Relaxed structures: P-3m1 Mg3Sb2(01-11) on I4/mcm TlInSe2(100)

3 cells of Mg3Sb2(01-11) on 2 of TlInSe2(100), with [1-101] along [01-1]; the film is strained by +0.4% and −1.8% in the plane and +0.6% along its normal. The learned potential PET-MAD placed the film on the substrate, for up to three pairs of terminations. DFT then relaxed up to 6 Å on each side of the interface, with the rest of the substrate held and the rest of the film rigid, and the same atoms of each slab alone.

The interface (24 In, 63 Mg, 42 Sb, 48 Se and 24 Tl atoms), relaxed in r2SCAN+rVV10:
201
Lattice="6.8662 8.0701 0 -6.8662 8.0701 0 0 0 61.44" pbc="T T F"
Se -0.007 1.442 6.559
Se -3.443 6.632 6.557
Se 3.423 6.632 6.557
Se -0.007 9.512 6.559
In -5.154 8.079 7.857
In -1.722 8.065 7.853
In 1.712 8.079 7.857
In 5.144 8.065 7.853
Tl -1.722 4.011 8.042
Tl 1.711 4.059 8.044
Tl -1.722 12.081 8.042
Tl 1.711 12.129 8.044
Se -0.002 6.66 9.295
Se -3.433 9.482 9.297
Se 3.433 9.482 9.297
Se -0.002 14.73 9.295
Se 0 2.636 10.566
Se -3.433 5.432 10.565
Se 3.433 5.432 10.565
Se 0 10.707 10.566
In -1.717 4.035 11.958
In 1.717 4.035 11.958
Tl -5.15 8.07 11.958
Tl -1.716 8.07 11.958
Tl 1.716 8.07 11.958
Tl 5.15 8.07 11.958
In -1.716 12.105 11.958
In 1.716 12.105 11.958
Se 0 5.436 13.36
Se -3.433 10.704 13.36
Se 3.433 10.704 13.36
Se 0 13.506 13.36
Se 0 1.401 14.592
Se -3.433 6.669 14.592
Se 3.433 6.669 14.592
Se 0 9.471 14.592
Tl -1.717 4.035 15.993
Tl 1.717 4.035 15.993
In -5.15 8.07 15.993
In -1.716 8.07 15.993
In 1.716 8.07 15.993
In 5.15 8.07 15.993
Tl -1.716 12.105 15.993
Tl 1.716 12.105 15.993
Se 0 6.669 17.395
Se -3.433 9.471 17.395
Se 3.433 9.471 17.395
Se 0 14.739 17.395
Se 0 2.634 18.627
Se -3.433 5.436 18.627
Se 3.433 5.436 18.627
Se 0 10.704 18.627
In -1.717 4.035 20.028
In 1.717 4.035 20.028
Tl -5.15 8.07 20.028
Tl -1.716 8.07 20.028
Tl 1.716 8.07 20.028
Tl 5.15 8.07 20.028
In -1.716 12.105 20.028
In 1.716 12.105 20.028
Se 0 5.436 21.43
Se -3.433 10.704 21.43
Se 3.433 10.704 21.43
Se 0 13.506 21.43
Se 0 1.401 22.662
Se -3.433 6.669 22.662
Se 3.433 6.669 22.662
Se 0 9.471 22.662
Tl -1.717 4.035 24.064
Tl 1.717 4.035 24.064
In -5.15 8.07 24.064
In -1.716 8.07 24.064
In 1.716 8.07 24.064
In 5.15 8.07 24.064
Tl -1.716 12.105 24.064
Tl 1.716 12.105 24.064
Se 0.001 14.648 25.341
Se -3.439 9.549 25.377
Se 3.44 9.548 25.379
Se 0 6.755 25.515
Se -3.352 5.435 26.731
Se 3.366 5.441 26.731
Se 0.006 10.813 26.977
Se 0.01 2.829 27.259
Tl -5.159 8.153 27.787
Tl 5.178 8.159 27.787
In -1.643 12.441 28.177
In 1.657 12.436 28.18
In -1.758 4.337 28.462
In 1.775 4.339 28.463
Tl -1.861 8.442 28.562
Tl 1.88 8.44 28.563
Se 0.009 13.986 29.436
Se 0.007 5.866 29.597
Se -3.205 11.975 30.285
Se 3.222 11.975 30.287
Sb -4.529 8.586 30.84
Sb 4.544 8.583 30.84
Sb 0.008 9.087 31.044
Mg -4.533 5.949 31.828
Mg 4.55 5.947 31.83
Mg 0.009 6.311 32.161
Mg 0.008 0.137 32.254
Mg -2.313 8.316 32.427
Mg 2.329 8.315 32.427
Mg -4.447 10.865 32.592
Mg 4.464 10.863 32.59
Mg 0.008 11.04 32.944
Sb 0.009 13.731 33.635
Sb -2.273 5.625 33.675
Sb 2.29 5.625 33.675
Sb 0.008 2.168 34.292
Sb -2.315 10.266 34.496
Sb 2.332 10.265 34.495
Mg 0.01 15.7 35.644
Mg 0.012 4.838 35.668
Mg -2.285 7.61 35.694
Mg 2.305 7.609 35.694
Mg -2.247 12.911 35.803
Mg 2.28 12.911 35.802
Mg 0.009 9.943 36.047
Mg -4.638 9.975 36.006
Mg 4.655 9.974 36.006
Sb -4.568 7.434 37.34
Sb 0.01 7.434 37.34
Sb 4.587 7.434 37.34
Sb -2.279 4.014 37.794
Sb 2.299 4.013 37.794
Sb 0.01 12.084 37.794
Mg -4.568 9.547 39.198
Mg 0.01 9.547 39.198
Mg 4.587 9.547 39.198
Mg -2.279 6.656 39.308
Mg 2.298 6.656 39.308
Mg 0.01 14.726 39.308
Mg 0.01 3.764 39.417
Mg -2.279 11.835 39.417
Mg 2.299 11.835 39.417
Sb 0.01 1.228 40.822
Sb -2.279 9.299 40.822
Sb 2.299 9.299 40.822
Sb -4.568 5.878 41.275
Sb 0.01 5.878 41.275
Sb 4.587 5.878 41.275
Mg 0.01 3.342 42.68
Mg -2.279 11.412 42.68
Mg 2.299 11.412 42.68
Mg -4.568 8.521 42.789
Mg 0.01 8.521 42.789
Mg 4.587 8.521 42.789
Mg -2.279 5.629 42.899
Mg 2.299 5.629 42.899
Mg 0.01 13.699 42.899
Sb -2.279 3.093 44.304
Sb 2.299 3.093 44.304
Sb 0.01 11.163 44.304
Sb -2.279 7.742 44.757
Sb 2.299 7.742 44.757
Sb 0.01 15.812 44.757
Mg -2.279 5.206 46.161
Mg 2.299 5.206 46.161
Mg 0.01 13.276 46.161
Mg 0.01 2.315 46.271
Mg -2.279 10.385 46.271
Mg 2.299 10.385 46.271
Mg -4.567 7.493 46.38
Mg 0.01 7.493 46.38
Mg 4.587 7.493 46.38
Sb 0.01 4.957 47.785
Sb -2.279 13.027 47.785
Sb 2.299 13.027 47.785
Sb -4.568 9.607 48.238
Sb 0.01 9.607 48.238
Sb 4.587 9.607 48.238
Mg -4.569 7.09 49.53
Mg 0.008 7.09 49.53
Mg 4.585 7.09 49.53
Mg -2.261 4.125 49.756
Mg 2.316 4.125 49.756
Mg 0.027 12.195 49.756
Mg 0.012 1.344 49.95
Mg -2.277 9.414 49.95
Mg 2.301 9.414 49.95
Sb -2.282 6.726 51.079
Sb 2.296 6.726 51.079
Sb 0.007 14.796 51.079
Sb 0.002 3.305 52.009
Sb -2.287 11.375 52.009
Sb 2.29 11.375 52.009
Mg -4.569 6.127 52.837
Mg 0.009 6.127 52.837
Mg 4.586 6.127 52.837
Mg -4.575 10.384 53.302
Mg 0.003 10.384 53.302
Mg 4.58 10.384 53.302
Mg 0.001 0.303 53.434
Mg -2.287 8.373 53.434
Mg 2.29 8.373 53.434
Sb -4.575 8.056 54.904
Sb 0.003 8.056 54.904
Sb 4.58 8.056 54.904

The strained slab of P-3m1 Mg3Sb2(01-11) alone (63 Mg and 42 Sb atoms), relaxed in r2SCAN+rVV10:
105
Lattice="6.8662 8.0701 0 -6.8662 8.0701 0 0 0 38.4" pbc="T T F"
Sb -4.566 9.031 7.063
Sb 0.012 9.031 7.063
Sb 4.589 9.031 7.063
Mg 0.011 0.649 8.498
Mg -2.277 8.719 8.498
Mg 2.3 8.719 8.498
Mg -4.565 6.719 8.684
Mg 0.012 6.719 8.684
Mg 4.59 6.719 8.684
Mg -2.279 2.867 9.162
Mg 2.299 2.867 9.162
Mg 0.01 10.937 9.162
Sb -2.277 5.699 9.967
Sb 2.3 5.699 9.967
Sb 0.012 13.769 9.967
Sb 0.009 2.253 10.897
Sb -2.279 10.323 10.897
Sb 2.298 10.323 10.897
Mg -2.279 7.64 12.036
Mg 2.299 7.64 12.036
Mg 0.01 15.71 12.036
Mg 0.017 4.858 12.212
Mg -2.271 12.928 12.212
Mg 2.306 12.928 12.212
Mg -4.568 9.982 12.448
Mg 0.01 9.982 12.448
Mg 4.587 9.982 12.448
Sb -4.568 7.463 13.749
Sb 0.009 7.463 13.749
Sb 4.587 7.463 13.749
Sb -2.28 4.043 14.203
Sb 2.298 4.043 14.203
Sb 0.009 12.113 14.203
Mg -4.568 9.576 15.607
Mg 0.009 9.576 15.607
Mg 4.587 9.576 15.607
Mg -2.28 6.685 15.717
Mg 2.298 6.685 15.717
Mg 0.009 14.755 15.717
Mg 0.009 3.793 15.826
Mg -2.279 11.864 15.826
Mg 2.298 11.864 15.826
Sb 0.009 1.257 17.231
Sb -2.279 9.328 17.231
Sb 2.298 9.328 17.231
Sb -4.568 5.907 17.684
Sb 0.009 5.907 17.684
Sb 4.587 5.907 17.684
Mg 0.009 3.371 19.089
Mg -2.279 11.441 19.089
Mg 2.298 11.441 19.089
Mg -4.568 8.55 19.198
Mg 0.009 8.55 19.198
Mg 4.587 8.55 19.198
Mg -2.279 5.658 19.308
Mg 2.298 5.658 19.308
Mg 0.009 13.728 19.308
Sb -2.279 3.122 20.712
Sb 2.298 3.122 20.712
Sb 0.009 11.192 20.712
Sb -2.28 7.771 21.166
Sb 2.298 7.771 21.166
Sb 0.009 15.841 21.166
Mg -2.28 5.235 22.57
Mg 2.298 5.235 22.57
Mg 0.009 13.305 22.57
Mg 0.009 2.344 22.68
Mg -2.28 10.414 22.68
Mg 2.298 10.414 22.68
Mg -4.568 7.522 22.789
Mg 0.009 7.522 22.789
Mg 4.587 7.522 22.789
Sb 0.009 4.986 24.194
Sb -2.279 13.056 24.194
Sb 2.298 13.056 24.194
Sb -4.568 9.636 24.647
Sb 0.009 9.636 24.647
Sb 4.587 9.636 24.647
Mg -4.57 7.119 25.939
Mg 0.007 7.119 25.939
Mg 4.585 7.119 25.939
Mg -2.262 4.154 26.165
Mg 2.315 4.154 26.165
Mg 0.027 12.224 26.165
Mg 0.011 1.373 26.359
Mg -2.277 9.443 26.359
Mg 2.3 9.443 26.359
Sb -2.283 6.755 27.488
Sb 2.295 6.755 27.488
Sb 0.006 14.825 27.488
Sb 0.001 3.334 28.418
Sb -2.288 11.404 28.418
Sb 2.29 11.404 28.418
Mg -4.57 6.156 29.246
Mg 0.008 6.156 29.246
Mg 4.585 6.156 29.246
Mg -4.575 10.413 29.711
Mg 0.002 10.413 29.711
Mg 4.58 10.413 29.711
Mg 0.001 0.332 29.843
Mg -2.288 8.402 29.843
Mg 2.289 8.402 29.843
Sb -4.576 8.085 31.313
Sb 0.002 8.085 31.313
Sb 4.579 8.085 31.313
